Relaxed structures from a DFT study of interstitial F in amorphous In-Zn oxide (In:Zn = 1:2)

They can include metastable forms and reference structures, such as a clean host or a free molecule. Learned potentials proposed many of the starting structures, and made any amorphous part.

A periodic cell (FIn24O84Zn48, charge -1), relaxed in r2SCAN:
157
Lattice="12.4829 0 0 0 12.4829 0 0 0 12.4829" pbc="T T T"
O 12.318 11.942 0.028
Zn 2.579 0.063 0.124
In 4.881 7.947 0.292
O 11.595 2.921 0.647
O 8.095 3.768 0.615
O 2.321 4.535 0.603
In 8.346 9.046 0.648
O 8.993 6.888 0.732
O 11.718 8.469 0.756
O 7.489 11.181 0.817
Zn 5.579 11.469 0.837
Zn 11.464 0.971 0.866
O 2.836 7.746 0.941
O 9.456 0.891 0.995
O 2.138 1.651 1.103
O 5.038 2.821 1.107
O 5.726 6.065 1.1
O 2.239 10.8 1.058
Zn 9.707 2.946 1.294
Zn 4.232 4.62 1.376
O 11.358 5.708 1.381
In 0.45 4.417 1.567
O 5.093 9.671 1.67
F 10.464 10.864 1.943
Zn 6.795 3.104 1.969
Zn 3.766 1.741 2.178
In 0.489 11.313 2.176
Zn 12.299 7.781 2.398
O 4.67 12.477 2.389
In 8.352 12.142 2.476
In 9.61 6.054 2.647
O 8.371 9.063 2.719
O 12.098 0.646 2.764
Zn 2.786 7.279 2.841
In 3.519 10.699 2.798
O 1.045 6.38 2.945
O 9.72 3.9 3.008
O 7.441 1.516 3.074
O 3.736 5.562 3.097
Zn 5.758 6.058 3.149
Zn 6.473 9.449 3.134
O 6.226 4.223 3.449
O 12.383 9.678 3.351
Zn 1.2 1.633 3.485
O 0.617 3.628 3.466
O 1.967 11.873 3.634
O 10.808 7.467 3.732
In 10.194 9.563 3.737
O 6.666 11.272 3.847
Zn 5.815 0.57 3.909
O 3.041 2.388 3.864
O 2.956 8.946 3.914
O 5.704 7.828 3.97
Zn 8.712 2.57 4.118
Zn 10.896 0.16 4.225
Zn 11.299 3.555 4.163
O 9.325 11.51 4.234
O 8.375 6.185 4.302
In 2.597 4.396 4.389
Zn 0.132 5.995 4.577
Zn 1.169 9.201 4.76
O 10.472 1.969 4.875
Zn 7.188 7.408 5.176
Zn 4.354 8.482 5.309
In 5.941 3.706 5.41
O 5.365 1.557 5.513
O 11.008 5.025 5.497
Zn 7.724 10.996 5.463
Zn 1.357 12.057 5.486
O 1.075 1.598 5.615
O 0.446 7.638 5.701
O 7.952 3.129 5.822
Zn 10.986 7.511 5.807
O 1.344 5.059 5.949
O 10.389 9.416 5.908
O 11.8 12.067 5.855
In 3.17 1.835 6.024
O 3.929 3.896 6.067
In 8.84 5.152 6.097
O 7.306 9.135 6.093
O 6.668 5.665 6.269
O 3.747 6.972 6.354
O 1.211 10.276 6.38
O 3.286 12.286 6.478
In 11.635 1.509 6.646
O 4.64 9.879 6.662
Zn 5.225 12.383 6.801
Zn 8.031 1.439 6.866
Zn 11.741 10.469 6.908
O 7.178 12.152 6.958
Zn 12.179 4.763 7.06
In 1.806 6.856 7.102
O 9.637 6.96 7.095
Zn 8.931 8.788 7.069
Zn 5.265 6.34 7.357
In 2.879 10.422 7.581
O 9.823 1.288 7.668
Zn 6.173 9.544 7.838
Zn 3.338 4.234 7.935
O 11.924 3.14 7.975
O 2.669 2.394 8.149
O 8.923 4.655 8.194
O 12.291 6.331 8.352
O 2.094 8.498 8.548
O 5.088 0.868 8.637
O 5.276 4.549 8.614
O 7.491 2.089 8.726
Zn 9.4 2.919 8.71
Zn 5.667 2.675 8.767
O 2.538 5.727 8.824
O 5.523 7.715 8.764
O 8.19 9.155 8.799
O 11.633 10.146 8.817
O 12.203 0.499 9.094
In 10.013 6.298 9.113
In 0.88 2.25 9.221
Zn 7.213 4.992 9.154
In 6.989 0.028 9.357
O 5.947 10.701 9.435
O 2.743 11.395 9.404
Zn 10.328 0.672 9.494
Zn 3.416 0.949 9.543
In 0.211 8.381 9.608
In 3.63 7.511 9.674
In 9.771 9.934 9.847
Zn 0.731 5.382 9.865
Zn 7.052 8.084 10.004
O 8.971 11.938 10.043
O 8.083 6.425 10.183
O 10.687 7.985 10.253
In 0.773 11.675 10.329
Zn 4.365 10.805 10.502
O 9.832 2.372 10.563
O 0.767 3.645 10.738
Zn 4.737 4.518 10.707
O 1.881 0.981 10.82
O 4.005 2.737 10.843
O 10.841 5.271 10.761
O 6.692 4.218 10.917
O 0.826 6.883 11.128
O 0.683 9.778 11.135
O 3.805 9.046 11.184
Zn 7.975 2.713 11.34
Zn 11.267 3.49 11.284
O 4.097 6.235 11.282
O 6.999 1.014 11.375
Zn 5.23 1.652 11.94
Zn 2.267 2.81 11.946
O 6.804 8.201 11.948
O 9.621 10.133 11.908
O 4.423 12.22 11.934
Zn 8.586 12.267 12.004
In 11.089 6.851 12.11
In 7.467 5.757 12.236
Zn 2.299 6.273 12.218
Zn 2.126 9.247 12.322
Zn 11.485 10.171 12.464

A periodic cell (FIn24O84Zn48, charge -1), relaxed in HSE06:
157
Lattice="12.4829 0 0 0 12.4829 0 0 0 12.4829" pbc="T T T"
Zn 2.604 0.056 0.127
O 12.327 11.932 0.06
In 4.877 7.948 0.275
O 8.089 3.769 0.618
O 2.293 4.542 0.596
In 8.336 9.043 0.647
O 11.6 2.927 0.652
O 8.978 6.882 0.745
O 11.764 8.457 0.72
O 7.495 11.189 0.829
Zn 11.467 0.97 0.886
O 2.85 7.749 0.928
Zn 5.578 11.458 0.857
O 9.459 0.893 1.008
O 2.158 1.649 1.079
O 5.028 2.816 1.12
O 5.715 6.062 1.082
O 2.241 10.796 1.059
Zn 9.71 2.958 1.294
Zn 4.209 4.611 1.371
O 11.34 5.705 1.371
In 0.438 4.437 1.573
O 5.087 9.661 1.673
F 10.455 10.844 1.929
Zn 6.783 3.11 1.978
Zn 3.752 1.726 2.187
In 0.506 11.319 2.182
Zn 12.279 7.8 2.393
O 4.656 12.459 2.403
In 8.35 12.149 2.478
In 9.608 6.062 2.652
O 8.37 9.06 2.705
O 12.113 0.638 2.777
Zn 2.772 7.272 2.821
In 3.512 10.68 2.789
O 1.027 6.394 2.922
O 9.71 3.913 3.006
O 7.449 1.516 3.076
O 3.716 5.549 3.093
Zn 5.732 6.058 3.131
Zn 6.475 9.443 3.13
O 12.372 9.693 3.344
Zn 1.172 1.664 3.516
O 0.605 3.656 3.466
O 6.225 4.232 3.465
O 1.974 11.834 3.641
O 10.795 7.483 3.713
In 10.184 9.566 3.73
O 6.677 11.269 3.842
Zn 5.824 0.562 3.906
O 3.024 2.394 3.868
O 2.949 8.937 3.902
O 5.707 7.821 3.973
Zn 8.708 2.587 4.123
Zn 10.9 0.158 4.236
Zn 11.281 3.576 4.166
O 9.331 11.511 4.214
O 8.404 6.191 4.324
In 2.612 4.391 4.401
Zn 0.162 6 4.574
Zn 1.162 9.204 4.754
O 10.476 1.975 4.872
Zn 7.182 7.398 5.176
Zn 4.333 8.459 5.303
In 5.948 3.709 5.415
O 5.36 1.567 5.501
O 11.011 5.045 5.495
Zn 7.719 10.991 5.463
Zn 1.357 12.057 5.486
O 1.08 1.589 5.616
O 0.445 7.635 5.703
O 7.952 3.141 5.828
Zn 10.974 7.506 5.789
O 1.36 5.063 5.934
O 10.375 9.411 5.889
O 11.796 12.08 5.874
In 3.17 1.831 6.016
O 3.938 3.88 6.062
In 8.839 5.163 6.112
O 7.307 9.131 6.101
O 6.669 5.661 6.278
O 3.732 6.95 6.352
O 1.211 10.281 6.376
O 3.3 12.296 6.495
In 11.627 1.518 6.632
O 4.607 9.84 6.67
Zn 5.238 12.438 6.825
Zn 8.04 1.449 6.883
Zn 11.732 10.459 6.896
Zn 12.185 4.766 7.05
O 7.187 12.164 6.95
In 1.801 6.854 7.104
O 9.645 6.956 7.109
Zn 8.93 8.776 7.074
Zn 5.252 6.333 7.358
In 2.872 10.425 7.571
O 9.836 1.31 7.678
Zn 6.156 9.536 7.83
O 11.97 3.123 7.941
Zn 3.346 4.22 7.935
O 2.669 2.38 8.142
O 8.93 4.666 8.2
O 12.297 6.318 8.343
O 2.083 8.489 8.545
O 5.282 4.547 8.618
O 5.107 0.868 8.662
O 7.494 2.083 8.739
Zn 9.384 2.926 8.726
O 2.549 5.727 8.809
O 5.513 7.705 8.772
O 8.204 9.145 8.812
O 11.598 10.109 8.797
Zn 5.673 2.674 8.858
O 12.208 0.492 9.144
In 10.017 6.302 9.123
In 0.885 2.235 9.209
Zn 7.219 5.006 9.159
In 7.003 0.024 9.364
O 5.957 10.712 9.418
O 2.743 11.385 9.392
Zn 10.324 0.679 9.5
Zn 3.409 0.926 9.509
In 0.208 8.389 9.608
In 3.62 7.518 9.664
Zn 0.741 5.387 9.856
In 9.771 9.923 9.851
Zn 7.053 8.079 10.006
O 8.975 11.931 10.055
O 8.09 6.425 10.203
O 10.698 7.974 10.254
In 0.794 11.688 10.353
Zn 4.376 10.802 10.491
O 9.838 2.382 10.568
O 0.77 3.632 10.708
Zn 4.746 4.545 10.7
O 1.902 0.977 10.809
O 4.03 2.755 10.832
O 10.849 5.28 10.763
O 6.699 4.227 10.917
O 0.84 6.893 11.105
O 0.684 9.796 11.113
O 3.805 9.045 11.172
Zn 7.979 2.716 11.347
Zn 11.282 3.498 11.284
O 4.088 6.252 11.269
O 6.999 1.021 11.371
Zn 5.222 1.651 11.943
Zn 2.272 2.81 11.93
O 9.614 10.095 11.901
O 4.442 12.211 11.935
O 6.796 8.215 11.956
Zn 8.571 12.28 12.013
In 11.089 6.851 12.106
In 7.471 5.749 12.245
Zn 2.299 6.282 12.211
Zn 2.123 9.251 12.311
Zn 11.471 10.169 12.47
